Relaxed structures: FeTc on amorphous Al2O3

The learned potential PET-MAD made the oxide and the electrode by melting and quenching. DFT then relaxed the atoms toward forces of 0.1 eV/Å.

A periodic stack of oxide and electrode (Al58Fe47O87Tc46), relaxed in r2SCAN:
238
Lattice="10.5 0 0 0 10.5 0 0 0 26.1" pbc="T T T"
O 7.621 8.414 0.105
Al 9.95 3.443 0.459
O 2.049 6.079 0.505
O 6.987 5.621 0.682
Al 0.409 6.514 0.666
O 1.192 3.416 1.048
O 4.233 4.76 1.174
O 9.098 1.991 1.304
O 6.311 2.984 1.273
O 9.914 5.16 1.258
O 2.938 9.633 1.385
O 6.703 0.209 1.486
Al 4.944 10.199 1.532
Al 10.062 0.485 1.567
Al 7.378 9.046 1.77
Al 7.423 1.746 1.881
Al 2.913 5.662 1.94
O 0.479 7.864 1.896
O 3.31 2.247 2.002
O 5.596 8.588 2.001
Al 4.732 3.285 2.071
O 1.065 1.061 2.18
O 9.054 9.702 2.328
Al 7.088 5.977 2.397
Al 2.034 8.525 2.427
O 7.938 7.517 2.619
Al 1.669 2.942 2.713
O 3.197 7.257 2.688
Al 2.68 0.682 2.974
Al 9.695 4.874 2.984
O 7.968 4.623 3.099
Al 9.58 8.041 3.079
O 4.482 0.288 3.187
O 2.366 4.668 3.321
Al 4.81 7.665 3.291
O 0.05 3.441 3.429
O 5.631 6.134 3.362
O 7.444 1.897 3.616
O 5.379 3.554 3.669
O 9.978 6.347 3.807
O 1.884 9.663 3.757
O 2.171 1.889 4.276
Al 7.174 3.561 4.278
O 9.966 0.942 4.674
Al 4.957 4.934 4.723
O 10.059 8.6 4.726
O 4.892 8.642 4.756
Al 5.18 10.404 4.807
Al 0.552 10.051 4.889
Al 10.449 2.656 4.995
Al 8.207 1.157 5.091
Al 2.257 5.087 5.147
O 3.784 6.246 5.144
O 6.828 0.089 5.409
O 8.68 3.045 5.351
O 6.539 4.71 5.51
Al 10.123 6.951 5.473
O 3.679 3.951 5.685
O 4 0.732 5.908
Al 2.832 2.367 5.909
O 1.225 3.538 5.859
O 1.185 6.3 5.889
Al 4.401 7.58 6.124
O 8.724 6.512 6.411
O 1.238 10.263 6.457
Al 7.14 5.77 6.79
O 5.855 7.016 6.893
O 3.247 8.485 6.989
Al 2.948 10.196 7.015
Tc 8.609 3.141 7.446
Tc 7.95 0.085 7.482
Tc 3.381 4.513 7.793
Fe 1.421 6.25 7.883
Tc 10.162 9.655 7.892
Tc 5.204 1.519 7.952
Tc 0.849 3.543 8.109
Fe 9.51 5.609 8.185
Fe 9.84 1.445 8.614
Fe 3.098 2.377 8.625
Tc 8.163 7.824 8.658
Fe 1.594 0.671 8.857
Fe 5.674 6.732 8.859
Fe 7.374 4.862 9.019
Tc 7.258 2.009 9.097
Tc 2.257 8.582 9.057
Tc 5.171 3.998 9.197
Fe 6.188 10.004 9.291
Fe 3.889 0.062 9.351
Tc 10.363 7.646 9.555
Fe 9.476 3.697 9.693
Fe 3.36 6.151 9.656
Fe 8.549 10.016 9.927
Tc 1.024 5.233 10.175
Tc 1.26 2.562 10.517
Tc 4.235 8.236 10.64
Fe 0.318 10.115 10.576
Tc 4.905 1.935 10.702
Fe 3.286 4.022 10.839
Tc 6.841 8.142 10.811
Tc 8.569 5.863 10.919
Fe 9.3 1.681 10.952
Tc 7.159 3.439 11.194
Tc 5.772 5.845 11.239
Fe 1.723 7.904 11.315
Tc 2.543 0.046 11.384
Fe 7.149 0.778 11.377
Fe 9.28 8.338 11.706
Fe 5.055 10.257 11.868
Tc 9.82 3.921 12.139
Fe 0.162 6.448 12.247
Tc 3.412 6.258 12.368
Tc 0.759 1.53 12.706
Fe 3.346 2.084 12.651
Fe 4.893 3.991 12.745
Fe 9.293 10.488 12.689
Tc 1.696 4.304 12.897
Fe 5.352 8.104 12.968
Fe 7.241 9.516 12.995
Fe 7.651 6.971 13.051
Fe 3.127 8.754 13.122
Fe 0.808 9.267 13.063
Fe 8.449 2.088 13.235
Fe 7.494 4.472 13.329
Tc 6.087 1.885 13.408
Fe 5.612 6.115 14.042
Fe 9.597 5.561 14.133
Fe 1.566 6.88 14.111
Fe 2.53 0.323 14.189
Fe 9.308 8.383 14.282
Tc 4.956 10.386 14.422
Fe 10.063 2.997 14.625
Fe 1.896 2.545 14.812
Tc 3.483 4.935 14.785
Fe 7.894 0.349 14.93
Fe 4.129 2.431 14.956
Tc 10.459 0.474 15.063
Fe 5.888 4.078 15.148
Fe 6.781 8.38 15.14
Tc 3.972 7.775 15.207
Fe 7.89 3.087 15.519
Tc 1.057 4.736 15.517
Tc 7.656 5.956 15.637
Tc 1.426 8.944 15.609
Fe 10.382 6.861 16.021
Tc 6.054 1.52 16.253
Tc 3.043 0.77 16.574
Tc 9.153 9.108 16.643
Fe 5.263 9.616 16.648
Fe 4.89 5.91 16.716
Tc 2.341 6.457 16.79
Fe 0.813 2.428 16.937
Tc 9.43 4.433 16.862
Tc 8.978 1.447 16.986
Fe 4.855 3.379 17.124
Tc 2.661 4.075 17.343
Tc 6.801 7.477 17.438
Tc 3.219 8.917 17.401
Tc 0.795 0.041 17.542
Tc 6.894 4.619 17.604
Tc 7.265 10.267 17.61
Tc 9.049 6.68 17.942
Tc 0.663 8.059 18.134
O 3.671 8.32 19.208
O 2.695 3.736 19.351
Al 5.232 9.166 19.417
Al 1.56 2.379 19.552
Al 8.86 4.28 19.553
O 7.03 4.859 19.671
Al 2.465 5.464 19.7
O 6.218 7.597 19.713
O 6.899 10.08 19.673
O 9.558 8.078 19.839
Al 7.832 8.477 19.881
O 8.264 2.6 19.994
O 1.562 7.048 20.029
O 0.108 3.427 20.066
O 0.5 0.936 20.213
Al 5.786 5.936 20.227
Al 7.172 1.264 20.335
O 4.022 5.917 20.556
Al 9.686 1.948 20.845
Al 3.113 8.159 20.828
O 9.579 5.51 20.858
Al 10.494 7.028 20.881
O 5.661 1.627 21.037
O 2.622 1.791 21.13
O 4.628 9.408 21.115
O 8.584 0.602 21.362
O 1.943 9.332 21.39
O 1.833 4.947 21.542
Al 1.511 0.486 21.572
O 7.685 8.437 21.708
Al 4.212 2.167 21.769
Al 0.193 4.368 21.753
O 6.175 5.909 22.042
O 4.497 3.84 22.341
Al 3.349 5.41 22.274
O 10.223 2.752 22.362
O 3.027 7.391 22.448
O 0.214 7.473 22.608
Al 8.314 9.892 22.584
Al 5.199 10.04 22.632
Al 6.715 7.421 22.759
O 7.527 3.278 22.971
Al 6.119 4.353 22.956
Al 1.521 8.69 23.012
O 0.838 0.001 23.177
O 6.78 0.105 23.156
O 4.262 0.994 23.248
O 9.966 4.998 23.429
O 5.353 8.38 23.419
Al 7.303 1.674 23.75
Al 9.337 3.315 23.845
Al 9.559 6.683 23.795
O 9.102 9.047 23.825
O 3.405 5.682 24.031
O 8.959 1.369 24.115
O 7.702 6.76 24.083
Al 3.891 7.468 24.117
Al 0.131 0.863 24.599
O 2.605 8.741 24.551
O 5.828 4.676 24.694
Al 4.582 1.69 24.887
O 6.24 2.187 25.004
O 0.314 2.74 24.999
O 3.565 3.13 25.257
O 1.894 0.917 25.39
O 10.096 7.274 25.416
O 8.559 3.764 25.466
Al 4.216 5.059 25.458
O 4.911 6.944 25.538
Al 9.191 8.846 25.498
Al 6.699 6.934 25.626
Al 1.968 2.627 25.809
Al 2.838 10.022 25.762
O 4.47 0.243 25.936
Al 6.87 3.885 25.904
O 10.139 10.253 26.019

A periodic stack of oxide and electrode (Al58Fe47O87Tc46), relaxed in r2SCAN:
238
Lattice="10.5 0 0 0 10.5 0 0 0 26.4749" pbc="T T T"
Al 8.695 8.895 -0.002
O 6.224 3.787 0.19
O 8.994 4.896 0.306
O 6.381 6.317 0.421
Al 0.328 0.731 0.507
O 4.023 1.631 0.478
Al 5.786 2.098 0.493
Al 2.861 6.035 0.504
Al 2.686 2.73 0.788
Al 3.547 10.409 0.839
O 1.724 10.088 0.886
O 1.062 6.302 1.121
Al 7.425 5.088 1.183
Al 5.654 7.866 1.179
Al 1.148 8.169 1.187
O 3.123 4.356 1.251
O 9.784 8.368 1.396
Al 10.082 5.531 1.574
O 4.082 6.957 1.583
O 4.918 9.644 1.673
O 10.147 1.44 1.95
O 6.112 1.587 2.14
O 2.216 2.362 2.432
O 8.628 6.218 2.429
O 8.097 10.009 2.439
O 6.646 7.927 2.588
O 7.114 4.25 2.654
O 0.186 4.335 2.656
Al 8.458 8.163 2.736
Al 6.327 10.345 2.654
O 1.875 8.226 2.857
Al 0.546 2.647 2.974
Al 3.024 3.89 3.195
Al 3.296 7.113 3.17
Al 9.187 0.705 3.31
Al 6.427 2.832 3.458
O 2.558 5.584 3.591
O 7.889 1.826 3.899
O 4.574 3.164 3.857
Al 7.893 5.207 3.987
O 10.158 9.808 4.235
O 4.396 7.8 4.348
Al 0.967 8.619 4.339
O 6.067 9.853 4.299
O 10.423 1.78 4.375
Al 0.774 5.194 4.385
Al 6.262 7.962 4.388
O 1.643 3.575 4.531
O 8.285 7.965 4.454
O 6.531 6.159 4.741
O 9.454 4.933 4.778
O 0.649 6.989 4.978
O 7.056 3.802 5.109
O 2.11 9.287 5.484
Al 1.163 2.216 5.564
Al 4.411 2.582 5.578
Al 7.76 2.183 5.69
O 5.894 1.624 5.868
O 2.876 1.708 5.86
Al 3.615 8.324 5.853
Al 9.759 10.346 5.934
O 8.1 0.435 6.035
Al 6.185 10.314 6.034
Al 6.11 5.069 6.122
Al 8.321 7.851 6.173
O 6.598 8.435 6.266
O 2.936 6.773 6.35
O 4.318 9.881 6.413
O 4.716 4.036 6.487
O 0.661 0.802 6.613
Al 9.473 4.688 6.563
O 0.748 4.928 6.632
Al 2.547 0.126 6.682
O 9.188 2.884 6.661
Al 1.209 6.649 6.715
O 8.807 6.347 6.924
O 9.537 8.899 6.878
Tc 5.784 7.442 7.985
Fe 9.931 1.488 8.172
Fe 3.475 6.844 8.18
Tc 5.792 3.369 8.253
Tc 7.42 5.556 8.418
Fe 5.078 1.105 8.651
Tc 3.838 9.506 8.657
Tc 8.824 3.444 8.844
Fe 9.58 7.068 8.769
Tc 8.988 9.698 8.855
Fe 1.262 7.944 9.005
Tc 6.502 9.661 9.047
Fe 1.086 0.031 9.067
Tc 0.804 5.259 9.091
Tc 4.964 5.267 9.495
Tc 7.274 1.497 9.672
Fe 2.897 3.813 9.663
Fe 7.437 7.596 9.929
Fe 0.705 2.682 9.986
Tc 2.995 1.172 10.074
Fe 7.012 3.894 10.331
Fe 2.721 6.433 10.366
Tc 4.855 7.784 10.359
Fe 9.485 1.114 10.599
Tc 4.954 2.63 10.641
Tc 9.319 5.311 10.569
Tc 2.48 9.138 10.759
Tc 10.176 9.155 10.89
Tc 5.155 10.341 11.137
Fe 6.571 5.893 11.334
Fe 7.696 9.774 11.284
Fe 0.659 7.032 11.399
Fe 1.094 0.642 11.607
Fe 8.81 3.23 11.576
Tc 1.32 4.651 11.647
Tc 4.019 4.98 11.832
Fe 8.766 7.362 11.82
Tc 2.704 2.663 12.277
Tc 7.181 1.385 12.446
Tc 6.22 8.044 12.508
Fe 3.253 0.196 12.699
Fe 0.166 2.638 12.723
Tc 6.373 3.831 12.73
Fe 3.665 8.211 12.691
Fe 4.898 1.826 12.986
Tc 9.521 0.511 13.074
Fe 1.397 9.111 13.199
Tc 2.204 6.321 13.407
Fe 10.014 5.003 13.47
Fe 7.785 5.988 13.468
Fe 8.321 8.91 13.595
Fe 5.167 6.133 13.653
Fe 10.256 7.396 13.749
Tc 5.651 10.034 13.858
Fe 1.475 1.057 14.073
Tc 8.382 3.061 14.2
Fe 4.146 4.012 14.195
Tc 1.653 3.872 14.386
Fe 3.553 1.816 14.879
Fe 4.221 7.782 14.94
Fe 0.015 9.867 15.011
Fe 3.238 9.936 15.022
Tc 7.872 0.289 15.072
Tc 6.443 4.614 15.154
Fe 6.837 7.689 15.207
Tc 6.003 2.013 15.293
Fe 10.258 1.876 15.37
Fe 0.584 6.072 15.621
Fe 8.583 5.666 15.732
Tc 1.677 8.119 15.697
Fe 9.143 8.113 15.835
Tc 3.064 5.641 15.875
Fe 10.336 4.044 16.134
Tc 5.504 9.527 16.415
Fe 4.535 3.609 16.631
Tc 8.206 2.838 16.706
Tc 2.165 3.02 16.726
Fe 5.288 6.508 16.701
Tc 1.643 0.527 16.755
Tc 9.383 0.341 17.144
Tc 4.044 0.988 17.149
Tc 3.479 8.591 17.371
Tc 6.812 0.865 17.52
Fe 6.544 4.439 17.595
Fe 7.796 9.023 17.579
Tc 0.461 8.967 17.727
Fe 7.384 6.698 17.843
Tc 9.949 6.718 17.788
Tc 1.445 5.145 17.86
Fe 0.1 2.607 17.996
Tc 8.982 4.566 18.33
Tc 3.869 5.117 18.273
Fe 5.351 2.618 18.577
O 3.615 8.405 19.442
Al 10.125 0.574 19.509
O 6.758 7.396 19.609
O 0.421 2.118 19.805
O 2.271 5.142 19.791
O 0.545 9.498 19.907
Al 6.315 4.769 20.017
Al 5.065 7.639 20.112
Al 0.62 6.196 20.235
O 5.803 3.085 20.347
Al 2.173 8.921 20.293
O 4.747 5.768 20.365
O 9.631 7.241 20.646
O 9.168 0.254 20.936
Al 7.898 7.014 20.901
Al 3.374 4.606 21.147
O 1.747 7.385 21.083
Al 9.596 9.022 21.143
Al 0.486 3.148 21.209
O 5.306 8.809 21.423
O 6.769 0.76 21.481
O 2.238 3.176 21.538
O 0.228 4.944 21.532
O 7.241 5.46 21.485
O 2.551 9.918 21.746
Al 5.731 2.155 21.871
O 7.984 8.474 21.888
Al 8.39 1.464 22.149
O 9.794 2.525 22.289
O 4.498 3.585 22.366
Al 6.87 9.732 22.355
O 4.361 1.053 22.529
Al 4.245 9.683 22.522
O 10.488 9.245 22.624
O 3.11 5.585 22.669
Al 2.283 7.08 22.702
Al 3.16 2.308 22.771
O 7.151 2.847 22.76
Al 7.218 4.562 23.025
Al 1.312 10.323 22.966
Al 10.401 5.288 23.211
O 1.635 1.448 23.447
O 8.168 0.287 23.545
O 3.353 8.255 23.489
O 0.745 6.816 23.586
O 5.711 9.603 23.699
Al 4.051 4.659 23.846
O 8.722 5.078 23.834
O 5.861 4.996 24.116
Al 10.471 8.334 24.127
O 3.067 3.234 24.391
Al 1.38 2.733 24.634
O 0.467 4.227 24.552
O 1.306 9.506 24.594
Al 8.265 1.018 25.113
Al 2.816 8.76 25.072
Al 9.301 4.128 25.242
O 9.24 7.929 25.183
O 9.007 2.498 25.368
Al 5.837 9.904 25.38
O 3.865 5.56 25.506
O 4.081 9.766 25.729
O 6.559 0.989 25.798
Al 5.559 5.208 25.835
O 9.383 0.021 26.155
O 1.303 2.115 26.283
O 2.334 7.709 26.317
O 6.837 8.858 26.435

A periodic stack of oxide and electrode (Al58Fe47O87Tc46), relaxed in r2SCAN:
238
Lattice="10.5 0 0 0 10.5 0 0 0 26.9082" pbc="T T T"
O 4.768 1.884 0.194
O 10.362 6.853 0.203
O 4.133 4.822 0.321
Al 6.076 8.084 0.45
O 6.051 9.782 0.383
O 6.977 3.557 0.466
Al 5.288 3.533 0.693
O 0.467 1.111 0.769
Al 0.727 2.871 0.835
O 7.739 7.559 0.864
O 4.528 7.525 1.095
Al 5.839 0.744 1.182
Al 2.559 4.707 1.156
O 0.606 9.025 1.261
O 2.397 2.985 1.64
Al 8.073 2.942 1.653
O 9.778 3.393 1.683
O 7.482 1.209 1.851
O 1.902 6.164 1.9
Al 0.451 7.304 1.909
Al 0.773 0.017 2.175
O 5.016 3.38 2.454
O 4.807 0.742 2.627
O 6.223 6.151 2.623
O 9.476 6.308 2.574
Al 7.833 7.019 2.647
Al 3.547 2.117 2.703
Al 4.638 6.989 2.737
O 2.368 0.384 2.777
Al 8.104 10.482 3.02
O 7.879 3.971 3.123
O 9.852 0.026 3.186
O 7.556 8.774 3.181
Al 6.188 4.489 3.293
Al 9.654 4.623 3.252
Al 3.777 10.07 3.448
O 0.961 4.393 3.492
O 3.771 5.732 3.598
Al 1.96 5.933 3.714
O 1.008 7.508 3.773
O 4.324 8.412 3.801
O 2.956 2.536 4.355
O 10.328 2.159 4.603
O 7.727 6.654 4.648
O 7.857 0.565 4.667
Al 1.312 3.126 4.7
O 5.76 4.512 4.95
Al 7.689 8.353 4.96
O 3.816 0.111 5.117
Al 9.798 0.353 5.054
O 9.728 5.004 5.162
Al 0.351 8.288 5.245
O 9.244 8.998 5.343
Al 4.084 5.221 5.428
O 2.252 5.409 5.42
O 0.941 9.987 5.375
Al 4.577 8.349 5.669
O 6.247 9.103 5.729
Al 3.86 1.909 5.813
O 5.662 1.728 5.941
Al 8.172 5.508 5.985
Al 6.779 0.35 6.051
Al 9.574 2.838 6.136
O 7.942 3.595 6.13
O 4.797 6.685 6.142
Al 2.429 10.23 6.2
Al 6.148 3.433 6.312
Al 0.685 5.361 6.261
O 4.092 3.633 6.411
O 0.805 3.496 6.461
O 0.473 7.115 6.509
O 3.025 8.627 6.508
O 9.474 1.149 6.694
O 2.612 1.292 6.947
Fe 8.464 0.444 8.092
Tc 7.024 8.914 8.133
Tc 5.301 6.703 8.268
Tc 4.508 3.773 8.437
Tc 5.852 1.256 8.502
Tc 1.417 3.999 8.535
Fe 7.014 4.368 8.523
Tc 0.365 6.517 8.5
Tc 8.037 6.53 8.491
Tc 2.844 8.101 8.5
Tc 3.101 1.281 8.937
Fe 9.346 8.799 9.137
Tc 2.968 5.71 9.165
Tc 4.956 9.506 9.196
Fe 9.53 4.53 9.319
Fe 8.328 2.416 9.374
Fe 5.349 5.223 10.26
Tc 5.95 2.752 10.392
Fe 0.388 2.905 10.4
Fe 3.117 3.263 10.397
Fe 1.008 7.89 10.373
Tc 7.187 10.464 10.443
Fe 9.409 6.617 10.545
Tc 6.8 7.788 10.464
Tc 2.683 9.635 10.505
Tc 9.829 0.558 10.555
Tc 4.119 7.428 10.733
Fe 4.54 0.837 10.9
Fe 7.638 4.96 10.915
Fe 1.275 5.36 10.911
Fe 1.94 1.312 11.18
Fe 9.115 8.741 11.505
Tc 8.321 2.586 11.718
Fe 3.635 5.167 11.817
Tc 9.938 4.574 12.255
Fe 5.989 6.298 12.415
Tc 4.862 9.21 12.353
Fe 4.174 2.535 12.512
Fe 0.244 7.12 12.54
Tc 0.664 9.892 12.575
Fe 6.184 1.253 12.734
Fe 6.047 3.907 12.676
Tc 2.422 8.15 12.701
Tc 0.056 1.852 12.809
Tc 8.538 0.196 12.895
Tc 1.933 3.377 12.884
Tc 8.253 6.754 12.894
Fe 7.095 8.935 12.94
Tc 3.104 0.319 13.241
Fe 4.125 6.761 13.557
Fe 7.971 4.59 13.739
Tc 1.838 5.679 13.664
Fe 8.136 2.263 14.181
Fe 4.058 4.401 14.202
Tc 9.567 8.445 14.298
Fe 10.26 3.43 14.648
Fe 9.972 5.815 14.578
Tc 6.053 7.835 14.824
Fe 3.731 8.795 14.766
Tc 5.777 0.198 14.911
Fe 1.5 1.466 14.975
Fe 3.717 2.196 14.954
Fe 5.996 2.893 15.003
Fe 6.122 5.383 14.959
Fe 1.385 9.373 14.981
Tc 9.772 0.465 15.118
Fe 1.91 3.993 15.599
Tc 7.772 9.489 15.81
Fe 8.269 6.749 15.9
Tc 3.819 6.479 15.978
Tc 1.206 6.747 15.984
Fe 3.268 0.136 16.183
Tc 8.262 4.097 16.153
Fe 7.703 1.541 16.494
Fe 10.47 2.261 16.746
Tc 4.244 4.162 16.855
Tc 10.146 8.617 16.891
Fe 0.006 4.754 17.021
Tc 5.2 8.867 16.952
Tc 5.143 1.467 17.075
Tc 2.482 8.454 17.169
Fe 1.071 0.177 17.256
Fe 2.527 2.245 17.306
Fe 6.24 6.186 17.263
Tc 6.473 3.578 17.668
Fe 9.002 0.203 17.85
Tc 2.354 5.128 17.919
Fe 7.83 8.107 17.956
Tc 8.567 5.657 18.23
Fe 4.215 6.992 18.348
Tc 6.406 10.366 18.289
Fe 8.975 2.964 18.36
Tc 0.165 6.873 18.462
Al 7.4 3.729 20.135
O 8.947 2.827 20.241
O 2.249 4.781 20.155
O 3.987 7.422 20.16
O 5.566 10.153 20.184
O 1.128 7.373 20.269
Al 2.616 6.416 20.602
O 1.01 2.069 20.771
Al 4.322 9.037 20.766
O 2.703 9.89 20.765
Al 8.914 6.329 20.869
Al 1.155 8.993 20.911
O 10.424 10.228 20.887
Al 9.779 1.538 21.11
O 8.156 0.48 21.185
Al 6.473 0.77 21.189
O 3.426 2.292 21.249
O 6.331 2.556 21.152
Al 1.982 3.462 21.229
O 7.535 5.194 21.156
O 8.446 7.957 21.221
Al 2.25 0.962 21.44
Al 8.949 9.494 21.68
Al 4.822 3.107 21.847
O 4.912 4.805 21.929
O 9.94 5.913 22.353
O 2.596 6.503 22.4
O 4.579 8.538 22.42
Al 6.526 5.142 22.573
O 0.904 8.547 22.623
O 5.757 0.418 22.742
O 9.8 2.075 22.816
Al 0.905 6.805 22.933
O 1.922 3.586 23.035
O 1.673 0.713 23.079
Al 4.143 6.879 23.31
O 6.001 6.598 23.355
O 9.257 9.779 23.407
O 7.784 4.323 23.635
O 4.852 2.909 23.68
Al 5.086 9.495 23.834
Al 0.543 9.956 23.777
Al 0.844 2.246 24.01
Al 8.658 2.766 23.965
Al 5.797 1.5 24.123
Al 9.439 5.306 24.065
Al 3.299 3.781 24.21
O 0.573 6.079 24.502
O 6.788 9.069 24.476
O 7.546 1.436 24.585
O 3.837 5.452 24.596
Al 6.892 7.294 24.638
O 9.993 3.646 24.725
O 3.964 8.239 24.703
Al 8.216 10.172 24.763
O 4.674 0.41 24.906
O 0.157 0.856 25.036
O 8.524 6.755 25
O 2.578 2.482 25.242
O 0.995 8.949 25.197
Al 2.616 8.657 25.797
Al 3.495 1.142 25.994
O 5.878 6.921 26.007
Al 1.036 6.018 26.157
Al 4.205 6.326 26.211
O 9.092 9.482 26.169
O 2.523 6.959 26.358
Al 0.414 10.216 26.449
Al 8.99 7.71 26.514
O 2.6 10.261 26.557
O 1.268 4.406 26.87

A periodic stack of oxide and electrode (Al58Fe47O87Tc46), relaxed in r2SCAN:
238
Lattice="10.5 0 0 0 10.5 0 0 0 27.6362" pbc="T T T"
O 1.785 1.303 0.045
Al 1.472 8.274 0.22
O 7.824 9.77 0.188
Al 3.621 1.281 0.361
O 4.505 2.835 0.419
Al 9.245 5.346 0.629
O 5.589 7.631 0.619
O 4.951 0.004 0.678
O 8.699 3.615 0.76
Al 2.013 5.671 0.758
O 9.848 0.91 0.885
Al 4.293 8.865 0.915
Al 9.651 9.715 0.915
Al 6.073 3.325 1.039
Al 6.623 0.153 1.116
O 8.071 6.401 1.196
O 0.334 5.257 1.367
O 6.98 1.862 1.49
O 2.456 7.241 1.5
O 0.989 9.477 1.534
Al 1.146 0.929 1.736
Al 9.071 2.195 1.743
Al 6.52 6.592 1.843
O 5.707 4.891 1.934
O 2.933 1.271 2.156
O 0.385 2.576 2.32
O 2.542 4.702 2.333
O 9.184 9.027 2.396
O 4.002 8.961 2.674
Al 0.884 4.206 2.757
O 6.632 10.052 2.812
Al 4.186 4.858 2.977
Al 3.01 7.566 3.119
O 8.7 1.793 3.386
O 6.816 7.456 3.41
Al 0.228 9.097 3.413
O 0.545 0.343 3.591
O 4.309 6.481 3.637
Al 7.971 8.889 3.636
Al 3.485 1.884 3.704
Al 7.063 1.185 3.915
Al 5.093 9.682 3.856
O 4.399 3.449 3.977
O 1.536 7.896 4.019
O 4.893 0.875 4.138
Al 10.487 1.99 4.164
O 10.441 4.068 4.247
O 1.993 2.433 4.56
O 9.454 8.388 4.592
Al 5.869 6.984 4.898
O 7.699 10.258 4.887
O 6.787 2.567 4.974
O 5.129 8.593 5.25
O 2.168 5.428 5.37
Al 5.394 3.601 5.56
O 5.792 5.346 5.563
Al 1.455 6.995 5.611
O 9.612 1.778 5.822
Al 2.286 3.725 5.763
Al 10.224 4.689 5.894
O 10.332 6.436 6.136
O 7.432 7.053 6.116
Al 9.064 7.666 6.132
Al 8.777 0.206 6.182
Al 7.915 2.753 6.404
O 8.572 4.423 6.37
O 3.839 3.342 6.562
O 1.699 8.338 6.692
O 0.837 3.598 6.818
Al 7.074 5.406 6.969
O 9.451 9.261 6.968
O 6.437 3.579 7.12
O 7.721 1.127 7.241
O 1.099 0.631 7.263
Fe 4.949 9.055 7.281
Al 0.668 9.463 7.636
Al 0.294 2.143 7.751
Tc 4.177 1.695 7.948
Tc 6.156 0.488 8.448
Tc 3.636 4.443 8.535
Tc 2.768 8.249 8.512
Tc 2.486 0.465 9.02
Tc 6.655 8.035 9.015
Tc 8.735 1.325 9.139
Tc 6.125 3.386 9.133
Tc 8.761 9.229 9.165
Tc 4.393 6.761 9.393
Fe 8.698 3.724 9.578
Tc 9.278 6.312 9.619
Tc 6.755 5.677 9.803
Fe 4.49 9.616 9.828
Tc 2.373 3.069 10.125
Tc 0.313 8.426 10.094
Tc 2.084 5.859 10.166
Tc 4.739 1.763 10.337
Fe 0.501 1.277 10.468
Fe 6.801 9.972 10.746
Fe 7.202 1.733 10.815
Tc 0.289 4.082 10.864
Fe 4.462 4.6 10.854
Tc 2.687 8.373 11.008
Fe 2.807 0.576 11.448
Fe 8.284 7.682 11.376
Fe 5.558 8.022 11.394
Tc 9.176 10.315 11.505
Fe 8.386 4.987 11.643
Tc 0.124 6.563 11.832
Fe 9.224 2.344 12.017
Tc 6.272 3.453 12.017
Fe 5.258 0.494 12.306
Fe 3.676 2.874 12.329
Tc 3.671 6.492 12.266
Fe 1.035 9.735 12.306
Fe 6.373 6.07 12.49
Tc 1.985 4.768 12.794
Tc 1.132 2.248 12.96
Fe 3.84 9.222 13.041
Tc 7.194 8.982 13.232
Tc 7.485 1.028 13.28
Fe 9.891 4.324 13.274
Fe 1.982 7.808 13.583
Fe 8.401 6.444 13.703
Tc 9.717 8.581 13.744
Fe 3.268 0.941 13.838
Fe 10.047 0.527 13.869
Fe 4.79 4.826 13.954
Fe 5.244 2.343 14.07
Tc 7.422 3.896 14.107
Fe 5.116 7.38 14.117
Fe 0.293 6.282 14.364
Fe 3.099 3.254 14.746
Fe 1.707 9.998 14.67
Fe 5.524 10.203 14.689
Tc 9.257 2.424 15.047
Fe 0.906 4.011 15.071
Tc 2.7 5.948 15.133
Fe 8.174 10.166 15.34
Fe 9.209 5.005 15.653
Fe 6.87 5.805 15.682
Fe 6.6 8.182 15.731
Tc 6.752 1.792 15.792
Tc 1.4 1.711 15.87
Tc 3.914 8.759 15.942
Tc 1.156 8.042 16.007
Tc 9.174 7.509 16.098
Tc 4.105 1.117 16.231
Fe 5.152 3.803 16.265
Fe 4.639 6.189 16.479
Tc 10.239 10.199 16.48
Fe 0.665 5.803 16.997
Fe 7.661 3.727 17.08
Tc 2.465 4.036 17.053
Fe 2.18 10.076 17.202
Tc 10.288 3.385 17.329
Tc 6.474 10.254 17.386
Fe 8.509 1.408 17.456
Fe 2.738 7.231 17.721
Tc 5.435 7.897 18.009
Tc 7.955 8.188 17.997
Tc 5.636 2.016 18.081
Fe 8.818 5.652 18.116
Tc 6.327 5.612 18.156
Tc 0.513 1.293 18.348
Fe 3.05 1.919 18.273
Fe 4.226 10.109 18.417
Fe 0.346 8.777 18.556
Fe 4.329 4.048 18.814
Fe 8.953 10.277 19.085
Tc 2.109 0.142 19.666
Al 0.002 4.261 19.755
O 9.336 5.54 20.134
Al 9.091 7.279 20.128
O 1.6 4.786 20.336
O 0.215 8.044 20.402
O 3.914 3.741 20.719
O 0.214 2.767 20.838
O 8.914 0.344 21.004
Al 2.122 2.965 21.004
O 2.306 1.171 21.418
O 6.343 5.584 21.498
Al 9.338 1.969 21.615
O 8.199 7.886 21.617
O 8.156 3.187 21.836
Al 4.797 4.763 21.82
Al 2.139 5.453 21.829
Al 0.975 8.282 21.928
Al 8.726 9.518 22.127
O 3.725 6.182 22.244
O 2.582 8.978 22.186
Al 6.897 7 22.418
Al 7.25 4.388 22.539
O 2.108 3.858 22.63
O 1.095 6.635 22.612
Al 3.034 0.301 22.739
O 10.329 9.218 22.91
O 5.656 3.693 23.047
Al 3.829 7.892 23.107
O 5.652 8.036 23.067
O 7.546 9.976 23.33
O 9.539 1.603 23.394
O 3.496 1.832 23.545
O 7.656 5.835 23.619
O 4.175 9.882 23.747
Al 5.076 2.356 24.149
Al 5.931 9.689 24.058
O 9.99 4.677 24.213
Al 0.705 5.949 24.208
Al 2.607 3.424 24.283
Al 8.161 0.91 24.433
O 6.322 1.147 24.53
Al 10.08 2.93 24.481
Al 0.012 9.138 24.688
O 2.18 5.189 24.77
O 10.136 7.297 24.785
O 3.17 7.751 24.784
Al 8.71 6.171 25.034
O 1.225 2.479 25.05
O 1.496 10.005 25.13
O 4.166 3.434 25.236
O 9.064 10.029 25.308
O 8.661 2.449 25.527
Al 3.58 9.453 25.573
O 5.46 8.995 25.698
Al 3.02 6.284 25.919
O 7.629 7.437 25.913
Al 1.853 1.055 25.961
O 4.902 6.052 26.017
O 3.592 0.722 26.129
Al 5.895 7.427 26.422
O 8.936 5.171 26.49
Al 8.502 8.848 26.504
Al 8.12 3.615 26.696
Al 4.64 4.251 26.704
O 1.532 6.752 26.915
O 6.437 3.908 26.999
O 10.14 8.627 27.222
O 3.162 4.981 27.299
O 3.081 8.897 27.268
